Relaxed surfaces of BaV8O16 (P-1)

Miller indices refer to the conventional cell with roughly a = 6.0 Å, b = 7.3 Å, c = 7.4 Å, alpha = 86.0°, beta = 77.1°, gamma = 78.5°. A slab's termination, or an adsorbate's site, needn't be the most stable one. Unless it was free, the lattice is the bulk crystal's, which may come from another functional.

A (011) slab with OH added as an adsorbate (Ba4HO65V32, net moment 39 μB), relaxed in r2SCAN+U with the first 29 atoms held:
102
Lattice="9.8103 0 0 -0.0277 12.026 0 0 0 25.6705" pbc="T T F"
O 6.542 5.852 6.932
O 6.511 9.12 6.881
O 6.639 0.1 6.987
O 6.52 3.052 7.035
Ba 9.672 0.028 7.167
V 6.483 4.529 7.94
V 6.356 10.39 7.934
V 6.376 1.441 8.027
O 4.441 1.544 8
O 4.452 7.466 7.994
O 4.405 10.618 7.992
O 2.006 1.507 8.133
O 2.077 4.515 8.146
V 6.347 7.472 8.139
O 4.51 4.504 8.17
O 2.021 7.507 8.164
O 1.907 10.692 8.215
V 3.223 9.035 8.271
V 3.286 3.031 8.42
V 3.272 6.033 8.426
V 3.294 0.052 8.466
O 8.179 4.505 8.636
O 8.161 10.58 8.642
O 8.223 1.5 8.652
O 8.192 7.562 8.703
O 6.336 5.94 9.507
O 6.281 9.135 9.482
O 6.278 0.07 9.565
O 6.351 2.971 9.595
V 8.105 2.998 9.935
V 8.186 6.093 9.909
O 0.209 12.025 9.872
V 7.984 0.016 10.032
O 0.209 3.038 9.973
V 1.409 4.501 9.998
O 0.211 5.997 9.997
V 1.448 7.556 10.038
V 8.066 9.036 9.969
O 0.212 9.099 9.984
V 1.43 1.498 10.092
O 2.959 3.002 10.104
O 2.954 6.027 10.116
O 2.831 9.131 10.076
V 1.402 10.514 10.128
O 2.997 0.032 10.155
O 8.136 1.493 11.201
O 8.014 7.556 11.181
O 7.967 10.557 11.224
O 7.996 4.509 11.272
Ba 4.929 4.628 11.565
Ba 4.706 10.498 11.658
O 1.664 4.536 11.939
O 1.621 10.601 11.914
O 1.513 1.565 11.966
O 1.597 7.53 11.985
O 6.672 3.016 12.989
O 6.675 9.057 13.04
O 6.707 0.057 13.056
V 8.238 1.564 13.079
V 1.661 3.049 13.134
V 8.22 4.585 13.059
V 8.197 7.523 13.116
O 9.452 0.022 13.202
V 1.563 0.069 13.241
O 9.421 5.998 13.193
V 1.557 6.056 13.186
O 9.435 9.098 13.157
V 8.236 10.592 13.155
O 9.415 3.073 13.294
O 6.827 5.975 13.269
V 1.446 9 13.257
O 3.316 0.099 13.555
O 3.367 2.981 13.576
O 3.352 5.974 13.654
O 3.331 9.139 13.661
O 1.434 1.563 14.521
O 1.477 4.516 14.518
O 1.465 7.531 14.47
O 1.478 10.575 14.53
V 6.385 0.034 14.739
V 6.362 3.005 14.673
V 6.391 9.06 14.729
O 7.66 1.545 15.025
O 7.738 4.351 14.953
O 5.211 4.474 14.995
V 3.309 7.598 14.998
O 7.661 7.642 14.971
O 5.14 10.579 14.995
O 7.569 10.568 15.01
O 5.224 1.515 15.149
V 3.288 1.617 15.132
V 6.467 6.078 15.137
V 3.299 4.698 15.187
O 5.255 7.567 15.22
V 3.175 10.535 15.225
Ba 9.784 3.072 16.026
O 3.131 12.024 16.115
O 3.054 2.971 16.157
O 3.128 9.214 16.234
O 3.179 5.953 16.264
O 6.804 5.799 16.899
H 6.271 6.377 17.46

A (011) slab with O added as an adsorbate (Ba4O65V32, net moment 38 μB), relaxed in r2SCAN+U with the first 29 atoms held:
101
Lattice="9.8103 0 0 -0.0277 12.026 0 0 0 25.6705" pbc="T T F"
O 6.542 5.852 6.932
O 6.511 9.12 6.881
O 6.639 0.1 6.987
O 6.52 3.052 7.035
Ba 9.672 0.028 7.167
V 6.483 4.529 7.94
V 6.356 10.39 7.934
V 6.376 1.441 8.027
O 4.441 1.544 8
O 4.452 7.466 7.994
O 4.405 10.618 7.992
O 2.006 1.507 8.133
O 2.077 4.515 8.146
V 6.347 7.472 8.139
O 4.51 4.504 8.17
O 2.021 7.507 8.164
O 1.907 10.692 8.215
V 3.223 9.035 8.271
V 3.286 3.031 8.42
V 3.272 6.033 8.426
V 3.294 0.052 8.466
O 8.179 4.505 8.636
O 8.161 10.58 8.642
O 8.223 1.5 8.652
O 8.192 7.562 8.703
O 6.336 5.94 9.507
O 6.281 9.135 9.482
O 6.278 0.07 9.565
O 6.351 2.971 9.595
O 0.237 0 9.871
V 8.106 2.996 9.935
V 8.193 6.09 9.901
V 7.983 0.016 10.034
O 0.214 3.038 9.958
V 1.403 4.499 9.996
O 0.212 6.002 9.987
V 1.447 7.56 10.042
V 8.067 9.038 9.969
O 0.212 9.097 9.978
V 1.432 1.496 10.094
O 2.957 3.003 10.104
O 2.953 6.027 10.115
O 2.832 9.137 10.076
V 1.4 10.515 10.132
O 2.995 0.028 10.158
O 8.138 1.497 11.199
O 8.018 7.558 11.181
O 7.965 10.55 11.226
O 8.03 4.494 11.256
Ba 4.942 4.64 11.541
Ba 4.701 10.491 11.678
O 1.629 4.559 11.936
O 1.594 10.593 11.917
O 1.495 1.578 11.967
O 1.603 7.527 11.983
O 6.716 0.051 13.047
O 6.677 3.059 12.983
V 8.177 4.662 13.046
O 6.698 9.005 13.045
V 8.24 1.585 13.078
V 1.629 3.067 13.132
O 6.845 6.047 13.116
V 8.128 7.438 13.118
O 9.435 0.011 13.198
V 1.518 0.075 13.245
V 1.652 6.06 13.199
O 9.403 6.095 13.184
O 9.408 9.017 13.171
V 8.226 10.545 13.16
O 9.392 3.107 13.294
V 1.439 8.994 13.262
O 3.29 0.099 13.556
O 3.341 3.011 13.575
O 3.396 5.978 13.646
O 3.304 9.145 13.647
O 1.409 1.579 14.514
O 1.465 4.548 14.509
O 1.483 7.53 14.466
O 1.45 10.576 14.524
V 6.377 0.033 14.724
V 6.355 3.025 14.67
V 6.382 9.028 14.749
O 7.723 4.41 14.935
O 7.648 1.56 15.014
V 3.329 7.629 15.028
O 7.657 7.6 14.952
O 5.125 10.579 14.955
O 7.554 10.564 15.003
O 5.211 1.522 15.109
V 3.273 1.625 15.114
O 5.212 4.456 15.076
V 3.299 4.685 15.211
O 5.226 7.618 15.23
V 3.162 10.566 15.21
V 6.488 6.035 15.438
Ba 9.765 3.104 16.025
O 3.145 0.017 16.112
O 3.032 2.976 16.151
O 3.146 5.966 16.245
O 3.115 9.243 16.217
O 6.731 5.913 16.999

A (011) slab with O added as an adsorbate (Ba4O65V32, net moment 38 μB), relaxed in r2SCAN+U with the first 29 atoms held:
101
Lattice="9.8103 0 0 -0.0277 12.026 0 0 0 25.6705" pbc="T T F"
O 6.542 5.852 6.932
O 6.511 9.12 6.881
O 6.639 0.1 6.987
O 6.52 3.052 7.035
Ba 9.672 0.028 7.167
V 6.483 4.529 7.94
V 6.356 10.39 7.934
V 6.376 1.441 8.027
O 4.441 1.544 8
O 4.452 7.466 7.994
O 4.405 10.618 7.992
O 2.006 1.507 8.133
O 2.077 4.515 8.146
V 6.347 7.472 8.139
O 4.51 4.504 8.17
O 2.021 7.507 8.164
O 1.907 10.692 8.215
V 3.223 9.035 8.271
V 3.286 3.031 8.42
V 3.272 6.033 8.426
V 3.294 0.052 8.466
O 8.179 4.505 8.636
O 8.161 10.58 8.642
O 8.223 1.5 8.652
O 8.192 7.562 8.703
O 6.336 5.94 9.507
O 6.281 9.135 9.482
O 6.278 0.07 9.565
O 6.351 2.971 9.595
O 0.236 -0.001 9.867
V 8.103 2.993 9.935
V 8.191 6.08 9.898
V 7.984 0.019 10.032
O 0.216 3.036 9.954
V 1.404 4.495 9.998
O 0.207 5.997 9.988
V 1.441 7.558 10.037
V 8.07 9.047 9.967
O 0.209 9.096 9.968
V 1.432 1.495 10.092
O 2.959 3.002 10.103
O 2.949 6.028 10.114
O 2.826 9.132 10.076
V 1.399 10.515 10.131
O 2.992 0.029 10.157
O 8.141 1.495 11.198
O 8.023 4.483 11.24
O 8.037 7.587 11.222
O 7.968 10.558 11.219
Ba 4.94 4.65 11.568
Ba 4.683 10.512 11.675
O 1.632 4.546 11.936
O 1.595 10.592 11.911
O 1.505 1.567 11.965
O 1.568 7.513 11.98
O 6.704 0.057 13.044
O 6.663 3.03 12.985
V 8.189 4.594 13.037
O 6.641 9.052 13.019
V 8.231 1.567 13.08
V 1.636 3.053 13.135
O 6.874 5.986 13.131
V 8.129 7.43 13.117
O 9.435 0.011 13.197
V 1.517 0.068 13.243
V 1.607 6.047 13.197
O 9.389 6.02 13.186
O 9.402 9.054 13.158
V 8.217 10.557 13.156
O 9.409 3.064 13.3
V 1.425 8.978 13.258
O 3.288 0.087 13.562
O 3.348 2.998 13.582
O 3.369 5.968 13.647
O 3.288 9.139 13.634
O 1.416 1.567 14.518
O 1.464 4.531 14.514
O 1.469 7.522 14.463
O 1.44 10.568 14.526
V 6.369 0.035 14.724
V 6.351 3.011 14.675
V 6.343 9.06 14.706
O 7.73 4.364 14.939
O 7.71 7.669 14.866
O 5.108 10.58 14.945
O 7.644 1.544 15.019
V 3.333 7.617 15.006
O 7.539 10.565 14.999
O 5.206 1.513 15.129
V 3.271 1.619 15.121
O 5.221 4.462 15.075
V 3.297 4.687 15.208
O 5.246 7.606 15.188
V 3.143 10.56 15.207
V 6.506 6.025 15.368
Ba 9.77 3.083 16.031
O 3.137 0.006 16.115
O 3.036 2.969 16.156
O 3.152 5.964 16.245
O 3.115 9.23 16.206
O 6.792 5.955 16.926

A (011) slab with O2H added as an adsorbate (Ba4HO66V32, net moment 39 μB), relaxed in r2SCAN+U with the first 29 atoms held:
103
Lattice="9.8103 0 0 -0.0277 12.026 0 0 0 25.6705" pbc="T T F"
O 6.542 5.852 6.932
O 6.511 9.12 6.881
O 6.639 0.1 6.987
O 6.52 3.052 7.035
Ba 9.672 0.028 7.167
V 6.483 4.529 7.94
V 6.356 10.39 7.934
V 6.376 1.441 8.027
O 4.441 1.544 8
O 4.452 7.466 7.994
O 4.405 10.618 7.992
O 2.006 1.507 8.133
O 2.077 4.515 8.146
V 6.347 7.472 8.139
O 4.51 4.504 8.17
O 2.021 7.507 8.164
O 1.907 10.692 8.215
V 3.223 9.035 8.271
V 3.286 3.031 8.42
V 3.272 6.033 8.426
V 3.294 0.052 8.466
O 8.179 4.505 8.636
O 8.161 10.58 8.642
O 8.223 1.5 8.652
O 8.192 7.562 8.703
O 6.336 5.94 9.507
O 6.281 9.135 9.482
O 6.278 0.07 9.565
O 6.351 2.971 9.595
O 0.236 0 9.872
V 8.105 2.994 9.929
V 8.185 6.093 9.904
V 7.985 0.017 10.033
O 0.208 3.04 9.972
V 1.411 4.501 10
O 0.213 5.997 9.995
V 1.448 7.553 10.038
V 8.072 9.037 9.969
O 0.207 9.1 9.982
V 1.43 1.5 10.094
O 2.958 3.003 10.104
O 2.953 6.028 10.117
O 2.827 9.131 10.077
V 1.4 10.515 10.13
O 2.994 0.032 10.156
O 8.138 1.495 11.202
O 8.015 7.544 11.181
O 7.967 10.56 11.225
O 8 4.511 11.265
Ba 4.919 4.658 11.592
Ba 4.703 10.508 11.653
O 1.661 4.535 11.941
O 1.611 10.601 11.914
O 1.508 1.569 11.97
O 1.585 7.532 11.987
O 6.673 3.033 12.99
V 8.195 4.602 13.039
O 6.675 9.064 13.028
O 6.707 0.066 13.054
V 8.235 1.581 13.08
V 1.654 3.054 13.139
V 8.168 7.536 13.115
O 9.448 0.028 13.204
V 1.55 0.071 13.242
O 9.415 5.999 13.203
V 1.53 6.057 13.19
O 9.426 9.093 13.168
V 8.231 10.596 13.158
O 9.405 3.084 13.31
O 6.842 5.989 13.276
V 1.447 8.995 13.261
O 3.307 0.093 13.558
O 3.363 2.985 13.58
O 3.343 5.964 13.642
O 3.323 9.137 13.64
O 1.429 1.564 14.525
O 1.476 4.519 14.525
O 1.477 7.532 14.474
O 1.469 10.572 14.532
V 6.383 0.039 14.736
V 6.352 3.012 14.677
V 6.373 9.064 14.714
O 7.655 1.549 15.026
O 7.718 4.357 14.986
O 5.223 4.485 15.002
V 3.346 7.588 14.974
O 7.666 7.661 15.015
O 5.135 10.579 14.976
O 7.561 10.572 15.011
O 5.219 1.516 15.147
V 3.283 1.622 15.133
V 3.307 4.706 15.181
V 6.578 6.051 15.242
O 5.279 7.55 15.159
V 3.17 10.543 15.217
Ba 9.79 3.069 16.03
O 3.13 12.025 16.118
O 3.055 2.974 16.157
O 3.184 5.967 16.248
O 3.143 9.213 16.211
O 7.831 5.985 17.044
O 6.402 5.72 17.064
H 7.895 6.931 17.256

A (011) slab with O2H added as an adsorbate (Ba4HO66V32, net moment 39 μB), relaxed in r2SCAN+U with the first 29 atoms held:
103
Lattice="9.8103 0 0 -0.0277 12.026 0 0 0 25.6705" pbc="T T F"
O 6.542 5.852 6.932
O 6.511 9.12 6.881
O 6.639 0.1 6.987
O 6.52 3.052 7.035
Ba 9.672 0.028 7.167
V 6.483 4.529 7.94
V 6.356 10.39 7.934
V 6.376 1.441 8.027
O 4.441 1.544 8
O 4.452 7.466 7.994
O 4.405 10.618 7.992
O 2.006 1.507 8.133
O 2.077 4.515 8.146
V 6.347 7.472 8.139
O 4.51 4.504 8.17
O 2.021 7.507 8.164
O 1.907 10.692 8.215
V 3.223 9.035 8.271
V 3.286 3.031 8.42
V 3.272 6.033 8.426
V 3.294 0.052 8.466
O 8.179 4.505 8.636
O 8.161 10.58 8.642
O 8.223 1.5 8.652
O 8.192 7.562 8.703
O 6.336 5.94 9.507
O 6.281 9.135 9.482
O 6.278 0.07 9.565
O 6.351 2.971 9.595
O 0.239 0.001 9.876
V 8.108 2.997 9.935
V 8.19 6.093 9.908
V 7.983 0.014 10.033
O 0.209 3.038 9.979
V 1.411 4.5 10.002
O 0.212 5.995 9.998
V 1.448 7.558 10.04
V 8.065 9.037 9.969
O 0.215 9.099 9.986
V 1.433 1.496 10.099
O 2.961 3.001 10.104
O 2.955 6.027 10.116
O 2.832 9.133 10.077
V 1.405 10.515 10.135
O 3 0.031 10.156
O 8.134 1.492 11.202
O 8.02 7.558 11.181
O 7.969 10.555 11.226
O 7.982 4.513 11.264
Ba 4.938 4.619 11.525
Ba 4.708 10.495 11.668
O 1.671 4.535 11.941
O 1.624 10.605 11.918
O 1.526 1.57 11.974
O 1.601 7.524 11.986
O 6.636 2.994 12.976
V 8.24 4.578 13.048
O 6.707 0.045 13.06
V 8.24 1.56 13.081
V 1.673 3.048 13.148
V 8.215 7.52 13.109
O 6.689 9.05 13.054
O 9.452 0.024 13.204
O 9.428 5.994 13.191
V 1.591 6.051 13.188
O 9.444 9.1 13.157
V 8.238 10.587 13.161
V 1.561 0.073 13.253
O 9.418 3.075 13.274
O 6.818 5.982 13.271
V 1.454 8.997 13.259
O 3.314 0.102 13.568
O 3.38 3 13.604
O 3.372 5.959 13.665
O 3.331 9.14 13.66
O 1.429 1.575 14.527
O 1.478 4.522 14.523
O 1.472 7.527 14.472
O 1.477 10.574 14.534
V 6.383 0.02 14.744
V 6.352 2.977 14.66
V 6.401 9.047 14.742
O 7.732 4.321 14.889
O 7.648 1.549 15.02
V 3.326 7.599 15.007
O 7.699 7.638 14.981
O 5.143 10.567 14.997
O 7.575 10.567 15.018
O 5.238 4.471 15.115
V 6.462 6.028 15.1
O 5.214 1.496 15.155
V 3.279 1.614 15.15
V 3.296 4.689 15.215
O 5.258 7.562 15.191
V 3.175 10.535 15.23
Ba 9.77 3.17 16.066
O 3.127 12.02 16.126
O 3.044 2.969 16.177
O 3.127 9.21 16.232
O 3.155 5.959 16.266
H 8.699 6.77 16.369
O 7.107 5.904 16.811
O 8.516 6 16.954

A (011) slab with OH added as an adsorbate (Ba4HO65V32, net moment 39 μB), relaxed in r2SCAN+U with the first 29 atoms held:
102
Lattice="9.8103 0 0 -0.0277 12.026 0 0 0 25.6705" pbc="T T F"
O 6.542 5.852 6.932
O 6.511 9.12 6.881
O 6.639 0.1 6.987
O 6.52 3.052 7.035
Ba 9.672 0.028 7.167
V 6.483 4.529 7.94
V 6.356 10.39 7.934
V 6.376 1.441 8.027
O 4.441 1.544 8
O 4.452 7.466 7.994
O 4.405 10.618 7.992
O 2.006 1.507 8.133
O 2.077 4.515 8.146
V 6.347 7.472 8.139
O 4.51 4.504 8.17
O 2.021 7.507 8.164
O 1.907 10.692 8.215
V 3.223 9.035 8.271
V 3.286 3.031 8.42
V 3.272 6.033 8.426
V 3.294 0.052 8.466
O 8.179 4.505 8.636
O 8.161 10.58 8.642
O 8.223 1.5 8.652
O 8.192 7.562 8.703
O 6.336 5.94 9.507
O 6.281 9.135 9.482
O 6.278 0.07 9.565
O 6.351 2.971 9.595
O 0.236 0 9.876
V 8.113 2.995 9.922
V 8.184 6.105 9.911
V 7.979 0.01 10.039
O 0.213 3.031 9.963
V 1.401 4.502 9.99
O 0.208 5.996 9.986
V 1.44 7.559 10.03
V 8.063 9.045 9.974
O 0.215 9.107 9.969
V 1.433 1.49 10.091
O 2.954 3.002 10.104
O 2.946 6.027 10.116
O 2.826 9.127 10.08
V 1.407 10.511 10.125
O 2.999 0.021 10.155
O 8.139 1.496 11.199
O 8.026 4.497 11.249
O 8.048 7.588 11.189
O 7.938 10.542 11.24
Ba 4.903 4.599 11.498
Ba 4.779 10.42 11.749
O 1.633 4.544 11.935
O 1.581 10.604 11.925
O 1.518 1.573 11.969
O 1.546 7.54 11.979
O 6.663 3.058 13.002
V 8.218 4.599 13.025
O 6.719 0.1 13.059
V 8.217 1.59 13.071
V 1.645 3.068 13.132
O 6.772 5.964 13.073
V 8.057 7.582 13.142
O 9.424 0.022 13.208
V 1.476 0.084 13.236
O 9.377 6.031 13.223
V 1.503 6.07 13.174
V 1.38 9.026 13.227
O 6.714 9.075 13.243
O 9.395 9.097 13.218
V 8.148 10.57 13.201
O 9.414 3.084 13.288
O 3.276 0.085 13.604
O 3.36 3.009 13.592
O 3.302 5.958 13.617
O 3.282 9.13 13.573
O 1.415 1.586 14.517
O 1.445 4.53 14.517
O 1.512 7.545 14.481
O 1.467 10.592 14.538
V 6.367 0.073 14.741
V 6.362 3.035 14.694
V 6.415 6.037 14.875
O 5.093 7.48 14.93
V 3.346 7.707 14.887
O 5.105 10.688 14.859
O 7.654 1.599 15.036
O 7.715 4.416 14.958
V 3.271 1.667 15.121
O 7.62 7.535 15.087
O 7.586 10.66 15.078
O 5.206 1.553 15.154
O 5.212 4.492 15.156
V 3.257 4.743 15.2
V 6.467 9.086 15.15
V 3.181 10.665 15.156
Ba 9.781 3.065 16.011
O 3.143 0.027 16.146
O 3.231 9.225 16.101
O 3.007 3 16.165
O 3.123 6.038 16.21
O 5.997 9.119 16.868
H 5.059 9.166 17.107

A (011) slab with OH added as an adsorbate (Ba4HO65V32, net moment 39 μB), relaxed in r2SCAN+U with the first 29 atoms held:
102
Lattice="9.8103 0 0 -0.0277 12.026 0 0 0 25.6705" pbc="T T F"
O 6.542 5.852 6.932
O 6.511 9.12 6.881
O 6.639 0.1 6.987
O 6.52 3.052 7.035
Ba 9.672 0.028 7.167
V 6.483 4.529 7.94
V 6.356 10.39 7.934
V 6.376 1.441 8.027
O 4.441 1.544 8
O 4.452 7.466 7.994
O 4.405 10.618 7.992
O 2.006 1.507 8.133
O 2.077 4.515 8.146
V 6.347 7.472 8.139
O 4.51 4.504 8.17
O 2.021 7.507 8.164
O 1.907 10.692 8.215
V 3.223 9.035 8.271
V 3.286 3.031 8.42
V 3.272 6.033 8.426
V 3.294 0.052 8.466
O 8.179 4.505 8.636
O 8.161 10.58 8.642
O 8.223 1.5 8.652
O 8.192 7.562 8.703
O 6.336 5.94 9.507
O 6.281 9.135 9.482
O 6.278 0.07 9.565
O 6.351 2.971 9.595
O 0.229 0.003 9.874
V 8.115 2.988 9.927
V 8.189 6.102 9.901
V 7.977 0.008 10.046
O 0.213 3.037 9.968
V 1.406 4.499 9.998
O 0.21 5.992 9.994
V 1.446 7.558 10.039
O 0.223 9.1 9.97
V 8.067 9.05 9.968
V 1.426 1.489 10.094
O 2.955 2.994 10.105
O 2.955 6.024 10.116
O 2.832 9.129 10.081
V 1.412 10.51 10.126
O 3.002 0.022 10.154
O 8.115 1.516 11.2
O 8.007 4.509 11.25
O 8.066 7.593 11.187
O 7.958 10.54 11.236
Ba 4.894 4.527 11.452
Ba 4.805 10.368 11.756
O 1.658 4.537 11.938
O 1.58 10.613 11.918
O 1.497 1.573 11.967
O 1.581 7.525 11.987
O 6.698 0.048 13.048
O 6.68 3.022 13.029
V 8.278 4.535 13.011
O 6.703 5.99 13.045
V 8.228 1.492 13.09
V 1.672 3.052 13.137
V 8.113 7.579 13.12
O 9.418 0.04 13.238
V 1.571 0.058 13.234
O 9.383 5.999 13.191
V 1.521 6.063 13.191
O 6.764 9.045 13.243
O 9.421 9.092 13.206
V 8.168 10.554 13.217
O 9.413 3.098 13.273
V 1.424 9.001 13.258
O 3.3 0.139 13.526
O 3.378 3.008 13.597
O 3.303 9.144 13.629
O 3.319 5.948 13.673
O 1.428 1.571 14.515
O 1.451 4.509 14.525
O 1.456 7.533 14.472
O 1.497 10.584 14.53
V 6.373 0.04 14.738
V 6.357 3.026 14.706
V 6.415 6.036 14.743
O 5.124 10.628 14.854
O 7.652 1.608 15.044
O 7.693 4.472 14.958
O 5.226 7.463 15.034
V 3.313 7.578 14.976
V 3.282 1.628 15.133
O 5.224 4.518 15.135
O 7.66 7.474 15.056
O 7.606 10.651 15.071
O 5.218 1.542 15.156
V 3.258 4.704 15.219
V 6.481 9.023 15.17
V 3.221 10.529 15.182
Ba 9.786 3.047 16.006
O 3.158 12.016 16.081
O 3.02 2.962 16.177
O 3.226 9.201 16.21
O 3.12 5.956 16.285
O 6.123 9.166 16.91
H 5.209 9.161 17.226

A (011) slab with O added as an adsorbate (Ba4O65V32, net moment 38 μB), relaxed in r2SCAN+U with the first 29 atoms held:
101
Lattice="9.8103 0 0 -0.0277 12.026 0 0 0 25.6705" pbc="T T F"
O 6.542 5.852 6.932
O 6.511 9.12 6.881
O 6.639 0.1 6.987
O 6.52 3.052 7.035
Ba 9.672 0.028 7.167
V 6.483 4.529 7.94
V 6.356 10.39 7.934
V 6.376 1.441 8.027
O 4.441 1.544 8
O 4.452 7.466 7.994
O 4.405 10.618 7.992
O 2.006 1.507 8.133
O 2.077 4.515 8.146
V 6.347 7.472 8.139
O 4.51 4.504 8.17
O 2.021 7.507 8.164
O 1.907 10.692 8.215
V 3.223 9.035 8.271
V 3.286 3.031 8.42
V 3.272 6.033 8.426
V 3.294 0.052 8.466
O 8.179 4.505 8.636
O 8.161 10.58 8.642
O 8.223 1.5 8.652
O 8.192 7.562 8.703
O 6.336 5.94 9.507
O 6.281 9.135 9.482
O 6.278 0.07 9.565
O 6.351 2.971 9.595
O 0.231 0.005 9.87
V 8.112 2.99 9.94
V 8.192 6.094 9.895
V 7.979 0.016 10.039
O 0.208 3.038 9.975
V 1.405 4.499 10
O 0.216 5.993 9.991
V 1.452 7.557 10.044
V 8.076 9.05 9.951
O 0.231 9.099 9.963
V 1.425 1.49 10.098
O 2.952 2.994 10.108
O 2.957 6.021 10.117
O 2.836 9.13 10.083
V 1.414 10.512 10.126
O 3.001 0.022 10.154
O 8.103 1.513 11.212
O 8.093 7.578 11.169
O 7.988 10.55 11.216
O 7.989 4.519 11.264
Ba 4.889 4.519 11.452
Ba 4.788 10.326 11.77
O 1.641 4.539 11.943
O 1.573 10.616 11.921
O 1.474 1.569 11.974
O 1.593 7.532 11.994
O 6.658 3.016 13.047
V 8.267 4.548 13.035
O 6.658 0.015 13.086
V 8.206 1.477 13.107
V 1.661 3.052 13.142
O 6.654 6.038 13.069
V 8.05 7.624 13.071
V 1.569 0.057 13.241
O 9.358 6.013 13.22
V 1.49 6.072 13.194
O 6.826 9.055 13.159
O 9.417 9.09 13.184
V 8.129 10.539 13.167
O 9.388 0.028 13.277
O 9.384 3.098 13.285
V 1.392 9.013 13.267
O 3.293 0.133 13.529
O 3.365 3.006 13.593
O 3.303 5.955 13.681
O 3.303 9.151 13.676
O 1.416 1.569 14.518
O 1.436 4.507 14.527
O 1.44 7.534 14.476
O 1.477 10.583 14.53
V 6.339 3.028 14.719
V 6.348 0.006 14.778
V 6.377 6.079 14.762
O 7.662 4.497 14.964
V 3.293 7.586 14.988
O 5.141 10.555 14.993
V 3.267 1.613 15.142
O 7.627 1.599 15.06
O 5.208 4.54 15.127
O 5.221 7.548 15.103
O 7.644 7.53 15.093
O 7.581 10.572 15.099
O 5.203 1.521 15.154
V 3.241 4.711 15.217
V 3.191 10.491 15.225
V 6.54 9.021 15.405
Ba 9.777 3.045 16.013
O 3.134 12.012 16.086
O 3.015 2.963 16.17
O 3.114 9.189 16.246
O 3.099 5.96 16.286
O 6.441 9.065 16.975

A (011) slab with O added as an adsorbate (Ba4O65V32, net moment 38 μB), relaxed in r2SCAN+U with the first 29 atoms held:
101
Lattice="9.8103 0 0 -0.0277 12.026 0 0 0 25.6705" pbc="T T F"
O 6.542 5.852 6.932
O 6.511 9.12 6.881
O 6.639 0.1 6.987
O 6.52 3.052 7.035
Ba 9.672 0.028 7.167
V 6.483 4.529 7.94
V 6.356 10.39 7.934
V 6.376 1.441 8.027
O 4.441 1.544 8
O 4.452 7.466 7.994
O 4.405 10.618 7.992
O 2.006 1.507 8.133
O 2.077 4.515 8.146
V 6.347 7.472 8.139
O 4.51 4.504 8.17
O 2.021 7.507 8.164
O 1.907 10.692 8.215
V 3.223 9.035 8.271
V 3.286 3.031 8.42
V 3.272 6.033 8.426
V 3.294 0.052 8.466
O 8.179 4.505 8.636
O 8.161 10.58 8.642
O 8.223 1.5 8.652
O 8.192 7.562 8.703
O 6.336 5.94 9.507
O 6.281 9.135 9.482
O 6.278 0.07 9.565
O 6.351 2.971 9.595
O 0.24 0.001 9.875
V 8.111 3.001 9.938
V 8.185 6.093 9.909
V 7.982 0.017 10.034
O 0.209 3.028 9.972
V 1.401 4.497 9.997
O 0.212 5.995 9.976
V 1.442 7.552 10.03
V 8.079 9.041 9.951
O 0.22 9.11 9.955
V 1.435 1.486 10.103
O 2.952 2.999 10.107
O 2.948 6.024 10.118
O 2.828 9.118 10.082
V 1.411 10.511 10.125
O 3.004 0.02 10.156
O 8.12 1.492 11.206
O 8.089 7.586 11.168
O 7.968 10.56 11.229
O 8.011 4.504 11.258
Ba 4.897 4.593 11.506
Ba 4.813 10.432 11.703
O 1.611 4.55 11.944
O 1.592 10.596 11.92
O 1.495 1.56 11.979
O 1.505 7.55 11.978
O 6.644 3.027 13
O 6.695 0.026 13.057
V 8.203 1.535 13.082
V 1.613 3.061 13.133
V 8.199 4.606 13.055
O 6.756 6.001 13.078
V 8.005 7.63 13.087
O 6.76 9.082 13.112
O 9.343 6.044 13.235
V 1.471 6.077 13.198
V 1.601 9.025 13.233
O 9.399 9.142 13.204
V 8.187 10.378 13.157
O 9.362 11.982 13.219
V 1.435 0.062 13.261
O 9.38 3.07 13.285
O 3.322 9.097 13.549
O 3.266 0.087 13.65
O 3.327 3.008 13.586
O 3.274 5.967 13.676
O 1.38 1.57 14.522
O 1.413 4.523 14.528
O 1.432 7.57 14.456
O 1.479 10.567 14.521
V 6.359 0.016 14.732
V 6.33 3.013 14.683
O 7.679 4.415 14.946
V 6.364 6.084 14.884
O 7.624 1.565 15.024
V 3.262 7.61 15.04
O 5.109 10.623 14.97
O 7.557 10.574 15.004
O 5.192 1.514 15.126
V 3.251 1.627 15.106
O 5.189 4.491 15.121
O 5.144 7.648 15.097
O 7.628 7.6 15.085
V 3.233 4.702 15.21
V 3.185 10.67 15.239
V 6.449 9.006 15.395
Ba 9.756 3.048 16.017
O 3.125 9.256 16.143
O 3.108 0.039 16.206
O 2.997 2.977 16.15
O 3.107 5.977 16.269
O 6.405 9.148 16.963
